Relaxed structures: I41/amd MoB(001) on P42/mnm MgF2(100)

3 cells of MoB(001) on 2 of MgF2(100), with [010] along [001]; the film is strained by −1.8% and −2.8% in the plane and +2.2% along its normal. The learned potential PET-MAD placed the film on the substrate, for up to three pairs of terminations. DFT then relaxed up to 6 Å on each side of the interface, with the rest of the substrate held and the rest of the film rigid, and the same atoms of each slab alone.

The strained slab of I41/amd MoB(001) alone (18 B and 18 Mo atoms), relaxed in r2SCAN+rVV10:
36
Lattice="3.0267 0 0 0 9.1727 0 0 0 25.6" pbc="T T F"
B 3.026 2.84 7.103
B 3.026 5.897 7.103
B 3.026 8.955 7.103
Mo 1.513 1.311 7.564
Mo 1.513 4.369 7.564
Mo 1.513 7.426 7.564
Mo 3.026 2.84 9.415
Mo 3.026 5.898 9.415
Mo 3.026 8.955 9.415
B 1.513 1.311 10.121
B 1.513 4.369 10.121
B 1.513 7.426 10.121
B 1.513 2.84 11.165
B 1.513 5.898 11.165
B 1.513 8.955 11.165
Mo 3.026 1.311 11.895
Mo 3.026 4.369 11.895
Mo 3.026 7.426 11.896
Mo 1.513 2.84 13.707
Mo 1.513 5.898 13.707
Mo 1.513 8.955 13.707
B 3.025 1.311 14.434
B 3.025 4.368 14.434
B 3.025 7.426 14.434
B 1.512 1.31 15.489
B 1.512 4.367 15.489
B 1.512 7.425 15.489
Mo 0 2.839 16.164
Mo 0 5.897 16.164
Mo 0 8.954 16.164
Mo 1.513 1.313 18.099
Mo 1.513 4.37 18.099
Mo 1.513 7.428 18.099
B 0.001 2.844 18.432
B 0.001 5.901 18.432
B 0.001 8.959 18.432
